Relaxed surfaces of TlAuO2 (R-3m)

Miller indices refer to the conventional cell with roughly a = 3.4 Å, c = 18.7 Å. A slab's termination, or an adsorbate's site, needn't be the most stable one. Unless it was free, the lattice is the bulk crystal's, which may come from another functional.

A (01-12) slab (5 Au, 10 O and 5 Tl atoms), relaxed in PBEsol:
20
Lattice="3.4647 0 0 0 6.5499 0 0 0 27.0533" pbc="T T F"
O 0 0.484 7.219
Au 0 2.365 7.895
Tl 1.732 5.828 7.858
O 0 4.321 8.35
O 1.732 6.048 10.131
Tl 0 4.668 10.65
Au 1.732 1.394 10.769
O 1.732 3.326 11.291
O 0 5.162 12.911
Au 0 0.526 13.527
Tl 1.732 3.801 13.527
O 0 2.44 14.143
O 1.732 4.276 15.762
Au 1.732 6.207 16.284
Tl 0 2.934 16.403
O 1.732 1.554 16.922
O 0 3.28 18.703
Tl 1.732 1.774 19.195
Au 0 5.237 19.158
O 0 0.568 19.834

A (01-15) slab (14 Au, 28 O and 14 Tl atoms), relaxed in PBEsol:
56
Lattice="6.9294 0 0 1.7323 7.9943 0 0 0 30.7866" pbc="T T F"
O 5.169 1.181 7.802
O 1.74 3.976 8.12
O 5.24 3.927 8.27
Au 6.857 7.229 8.341
O 1.716 1.123 8.444
Tl 6.944 2.537 8.389
Tl 3.456 2.558 8.366
Au 1.696 5.433 9.464
Au 5.266 5.406 9.591
Tl 1.733 0.511 10.573
O 3.532 1.993 10.618
O 6.864 1.98 10.652
Tl 5.198 0.507 10.788
O 1.764 6.951 10.788
O 5.164 6.969 10.852
Au 3.545 3.543 11.885
Au 6.851 3.517 11.941
O 1.712 0.14 12.875
O 5.215 0.091 13.012
Tl 1.75 6.578 13.023
O 3.492 5.105 13.141
Tl 5.176 6.656 13.103
O 6.903 5.117 13.151
Au 1.713 1.69 14.144
Au 5.215 1.655 14.271
O 1.738 6.221 15.28
O 5.192 6.232 15.344
O 1.737 3.222 15.442
Tl 3.465 4.727 15.393
Tl 6.929 4.727 15.393
O 5.191 3.232 15.506
Au 1.715 7.799 16.516
Au 5.217 7.764 16.643
O 3.437 4.349 17.646
O 6.956 4.337 17.636
Tl 1.753 2.798 17.684
O 6.912 1.368 17.775
Tl 5.18 2.875 17.764
O 3.485 1.32 17.912
Au 7.008 5.936 18.846
Au 3.384 5.911 18.902
O 1.765 2.485 19.935
Tl 6.929 0.952 19.999
O 5.165 2.503 19.999
O 6.994 7.473 20.134
Tl 3.464 0.948 20.214
O 3.397 7.46 20.169
Au 1.663 4.048 21.196
Au 5.233 4.021 21.323
O 3.481 0.336 22.342
Au 7.001 2.225 22.446
Tl 3.474 6.896 22.421
Tl 6.915 6.917 22.398
O 1.689 5.526 22.517
O 5.19 5.477 22.667
O 6.957 0.278 22.984

A (1 1 -2 12) slab (9 Au, 18 O and 9 Tl atoms), relaxed in PBEsol:
36
Lattice="6.001 0 0 2.0003 9.3229 0 0 0 24.3343" pbc="T T F"
O 5.629 4.918 7.251
O 3.817 1.297 7.836
Tl 4.61 3.249 7.786
O 2.488 3.836 8.282
O 2.65 9.283 8.311
Au 3.681 7.562 8.427
Tl 1.827 1.812 8.752
Au 5.81 6.128 8.773
Tl 4.873 0.341 9.612
O 5.855 2.431 9.637
Au 2.655 5.094 9.797
O 6.064 7.563 10.174
O 2.916 1.061 10.656
Tl 4.002 8.387 11.053
Au 5.991 3.654 11.215
O 2.965 6.33 11.366
O 7.952 9.12 11.621
Au 3.001 2.396 12.167
Tl 7.001 7.058 12.167
O 6.05 4.995 12.713
O 5.036 7.785 12.968
Au 6.011 1.138 13.119
Tl 3.999 5.728 13.282
O 3.085 3.731 13.678
O 1.937 6.552 14.16
Au 5.347 9.021 14.538
O 6.147 2.361 14.698
Tl 1.128 4.451 14.722
Tl 4.174 2.98 15.582
Au 2.192 7.987 15.562
Au 4.32 6.553 15.908
O 5.351 4.832 16.023
O 3.513 0.956 16.052
Tl 1.391 1.543 16.548
O 2.184 3.495 16.498
O 2.372 9.197 17.083

A (1 2 -3 14) slab (12 Au, 24 O and 12 Tl atoms), relaxed in PBEsol:
48
Lattice="8.1798 0 0 0 9.1667 0 0 0 24.7772" pbc="T T F"
O 5.469 9.131 7.391
O 5.059 3.627 7.849
Tl 4.253 1.528 7.892
O 2.386 2.593 8.061
Tl 3.212 4.632 8.53
O 1.387 6.026 8.551
Au 6.989 9.048 8.633
Au 7.492 6.184 8.766
O 4.132 6.577 9.004
Au 6.468 3.54 9.231
Tl 2.385 7.837 9.39
O 0.487 9.105 9.756
O 3.398 0.575 9.899
Tl 1.586 1.981 10.068
Au 5.525 6.609 10.418
O 7.929 3.282 10.57
O 2.639 3.981 10.676
Tl 0.804 5.261 11.004
Au 4.883 0.528 11.256
O 1.926 7.161 11.532
O 7.124 6.61 11.663
Au 4.131 4.023 12.021
Tl 0.14 8.527 12.002
O 1.204 1.355 12.274
O 6.459 0.609 12.503
Tl 7.523 2.604 12.776
Au 3.532 7.108 12.756
O 0.539 4.521 13.114
O 5.737 3.97 13.246
Au 2.78 1.436 13.522
Tl 6.859 5.87 13.773
O 5.024 7.15 14.101
O 7.914 7.849 14.208
Au 2.138 4.522 14.359
Tl 6.077 9.15 14.709
O 4.265 1.39 14.878
O 7.176 2.026 15.021
Tl 5.279 3.294 15.388
Au 1.195 7.591 15.546
O 3.531 4.554 15.773
Au 0.171 4.947 16.012
Au 0.674 2.083 16.144
O 6.276 5.105 16.226
Tl 4.451 6.499 16.247
O 5.277 8.538 16.716
Tl 3.41 0.436 16.885
O 2.604 7.504 16.928
O 2.194 2 17.386

A (11-29) slab (16 Au, 32 O and 16 Tl atoms), relaxed in PBEsol:
64
Lattice="6.001 0 0 -2.0003 16.2369 0 0 0 25.047" pbc="T T F"
O 2.7 4.568 7.328
O 1.9 12.577 7.397
O -0.334 9.088 7.768
Tl 0.662 11.042 7.921
Tl 1.703 2.972 8.107
Au 0.749 7.391 8.057
O 0.973 0.994 8.459
O -0.426 3.556 8.49
Au 2.875 6.011 8.633
O -1.379 11.594 8.583
Au 1.94 14.024 8.709
Tl 3.927 9.636 9.158
Tl 5.008 1.587 9.319
Au -0.34 5.076 9.759
O 3.135 7.629 9.826
O 2.019 15.739 9.781
O 1.886 10.407 9.863
Au -1.266 13.05 9.923
O 3.021 2.313 9.964
Tl 1.974 0.323 10.404
Tl 1.017 8.484 10.559
O -0.079 6.541 11.127
O -1.037 14.638 11.127
O -0.981 9.383 11.163
Au 2 11.932 11.216
O 0.012 1.168 11.313
Au 3.1 3.84 11.256
Tl 4.021 7.485 11.945
Tl 2.972 15.473 11.886
Au -0.983 10.962 12.404
O 2.967 0.134 12.531
O 3.031 5.435 12.474
O 2.034 13.488 12.516
Au -0.017 2.66 12.643
O 1.97 8.186 12.573
Tl 0.98 6.136 13.102
Tl 0.029 14.386 13.161
O -1.012 12.454 13.734
Au 3.001 1.69 13.831
Au 1.901 9.781 13.791
O -0.019 4.238 13.884
O 5.079 7.081 13.92
O 4.038 15.22 13.92
Tl 3.984 5.137 14.488
Tl 3.027 13.298 14.643
Au 0.266 0.572 15.124
O 1.979 11.309 15.083
O 3.115 3.215 15.184
O 1.866 5.992 15.221
Au -0.66 8.546 15.288
O 0.982 14.12 15.266
Tl -0.007 12.035 15.728
Tl 1.074 3.986 15.888
Au 1.061 15.835 16.338
Au 2.126 7.611 16.414
O 0.379 2.027 16.464
O -0.574 10.066 16.557
O 4.028 12.627 16.588
Tl 3.298 10.65 16.94
Au 4.252 6.23 16.99
Tl 4.339 2.58 17.126
O 5.334 4.534 17.279
O 3.101 1.044 17.65
O 2.3 9.054 17.719

A (11-23) slab (14 Au, 28 O and 14 Tl atoms), relaxed in PBEsol:
56
Lattice="6.5499 0 0 1.8327 11.8613 0 0 0 26.0841" pbc="T T F"
Tl 2.015 11.824 7.126
O 2.514 9.054 7.402
O 1.359 1.934 7.717
Au 4.138 8.43 8.272
Au 3.193 1.774 8.372
O 5.116 1.412 8.685
O 5.871 7.595 8.73
Tl 7.527 8.992 8.874
Tl 6.591 3.08 8.978
O 1.231 4.901 9.255
O 2.178 10.912 9.457
Au 3.086 4.541 9.903
Au 4.058 10.591 10.027
O 5.048 4.286 10.274
O 6.025 10.281 10.301
Tl 6.4 6.15 10.404
Tl 5.5 0.251 10.599
O 1.34 7.878 10.838
O 0.381 2.005 10.996
Au 3.22 7.537 11.429
Au 2.265 1.648 11.554
O 5.147 7.281 11.911
O 4.194 1.388 12.025
Tl 6.537 9.122 12.159
Tl 5.574 3.239 12.254
O 7.013 5.02 12.45
O 7.909 10.941 12.547
Au 2.359 4.696 13.042
Au 3.275 10.626 13.042
O 5.191 10.311 13.537
O 4.254 4.372 13.634
Tl 5.693 6.153 13.83
Tl 4.731 0.269 13.925
O 7.073 8.004 14.059
O 6.12 2.111 14.173
Au 2.452 7.744 14.53
Au 1.497 1.855 14.655
O 4.336 7.387 15.088
O 3.377 1.514 15.246
Tl 5.767 9.14 15.485
Tl 4.867 3.241 15.68
O 6.219 5.105 15.81
O 7.075 10.972 15.783
Au 2.492 10.662 16.057
Au 1.632 4.851 16.181
O 4.372 10.341 16.627
O 3.486 4.491 16.829
Tl 4.676 6.312 17.106
Tl 3.74 0.4 17.21
O 5.396 1.797 17.354
O 6.151 7.979 17.399
Au 1.524 7.617 17.712
Au 0.579 0.961 17.812
O 3.359 7.457 18.367
O 2.204 0.337 18.682
Tl 4.535 9.429 18.958

A (11-20) slab (7 Au, 14 O and 7 Tl atoms), relaxed in PBEsol:
28
Lattice="6.001 0 0 2.0003 6.237 0 0 0 24.7941" pbc="T T F"
O 4.186 1.127 7.223
O 3.815 5.11 7.223
Tl 0 0 7.29
Au 4.001 3.119 7.407
Tl 3.001 0 8.858
O 1.042 1.128 8.989
O 6.959 5.109 8.989
Au 1 3.119 9.054
Tl 0 0 10.687
O 3.996 1.11 10.66
Au 4.001 3.119 10.687
O 4.005 5.127 10.66
Tl 3.001 0 12.397
O 1.001 1.119 12.397
Au 1 3.119 12.397
O 7 5.118 12.397
Tl 0 0 14.107
O 3.996 1.11 14.134
Au 4.001 3.119 14.107
O 4.005 5.127 14.134
Au 1 3.119 15.74
O 1.042 1.128 15.805
O 6.959 5.109 15.805
Tl 3.001 0 15.936
Au 4.001 3.119 17.387
Tl 0 0 17.504
O 4.186 1.127 17.571
O 3.815 5.11 17.571

A (11-23) slab (7 Au, 14 O and 7 Tl atoms), relaxed in PBEsol with the first 10 atoms held:
28
Lattice="6.001 0 0 -1.0002 6.4731 0 0 0 25.7861" pbc="T T F"
O 4.001 0.146 10.836
Au 4.001 2.078 11.373
O 4.001 4.01 11.909
Tl 2 5.082 12.207
O 0 6.155 12.505
Au 1 1.614 13.042
O 1 3.546 13.579
Tl 5.001 4.619 13.877
O 3.001 5.691 14.175
Au 4.001 1.15 14.711
Tl 5.873 0.023 6.971
O 3.833 1.013 7.594
Au 3.796 2.86 8.301
O 3.881 4.829 8.614
Tl 1.964 6.043 8.906
O 0.942 0.558 9.162
Au 1.01 2.473 9.755
O 1.004 4.438 10.215
Tl 4.978 5.507 10.492
O 4.031 3.082 15.204
Tl 2.07 4.21 15.605
O 0.05 5.309 15.809
Au 0.994 0.811 16.178
O 1.045 2.703 16.75
Tl 5.087 3.695 17.178
O 3.345 5.024 17.279
Au 4.619 0.439 17.686
O 4.653 2.148 18.533

A (02-21) slab (14 Au, 28 O and 14 Tl atoms), relaxed in PBEsol:
56
Lattice="6.9294 0 0 -1.7323 12.5141 0 0 0 24.8682" pbc="T T F"
Tl 5.196 12.261 6.906
O -0.035 7.105 7.896
O 3.523 7.102 7.924
O -0.168 11.005 8.198
O 3.657 11 8.228
Au -0.169 9.068 8.26
Au 3.662 9.064 8.309
Tl 1.733 6.217 8.844
Tl 5.212 6.055 8.867
O 0.005 0.934 9.189
O 3.455 0.991 9.468
Au 0.034 2.873 9.576
O 0.038 4.871 9.73
Au 3.426 2.913 9.833
O 3.432 4.916 9.78
Tl 0.009 12.22 9.995
Tl 3.452 12.241 10.002
O 5.226 7.041 10.923
O 1.711 7.062 10.941
Au 5.221 9.051 11.024
O 1.729 11.05 11.039
O 5.2 11.05 11.047
Au 1.713 9.062 11.05
Tl 3.467 5.898 11.846
Tl 0.005 5.827 11.853
O 1.71 0.725 12.151
O 5.213 0.726 12.153
Au 1.732 2.709 12.434
Au 5.197 2.709 12.434
O 1.755 4.693 12.717
O 5.181 4.692 12.715
Tl 5.195 12.034 13.022
Tl 1.727 12.104 13.015
O 0.003 6.882 13.829
O 3.461 6.882 13.821
Au 0.019 8.87 13.818
Au 3.441 8.881 13.844
O 0.021 10.869 13.927
O 3.436 10.891 13.945
Tl 1.723 5.712 14.873
Tl 5.21 5.691 14.866
Au 0.039 2.505 15.035
O 0.033 0.502 15.088
O 3.427 0.547 15.138
Au 3.431 2.545 15.292
O 0.009 4.427 15.4
O 3.46 4.484 15.68
Tl -0.001 11.715 16.024
Tl 3.45 11.876 16.002
O 5.004 6.931 16.64
Au 1.902 8.864 16.609
Au 5 8.868 16.559
O 1.9 6.927 16.671
O 5.139 10.83 16.944
O 1.767 10.827 16.972
Tl 3.466 5.67 17.962
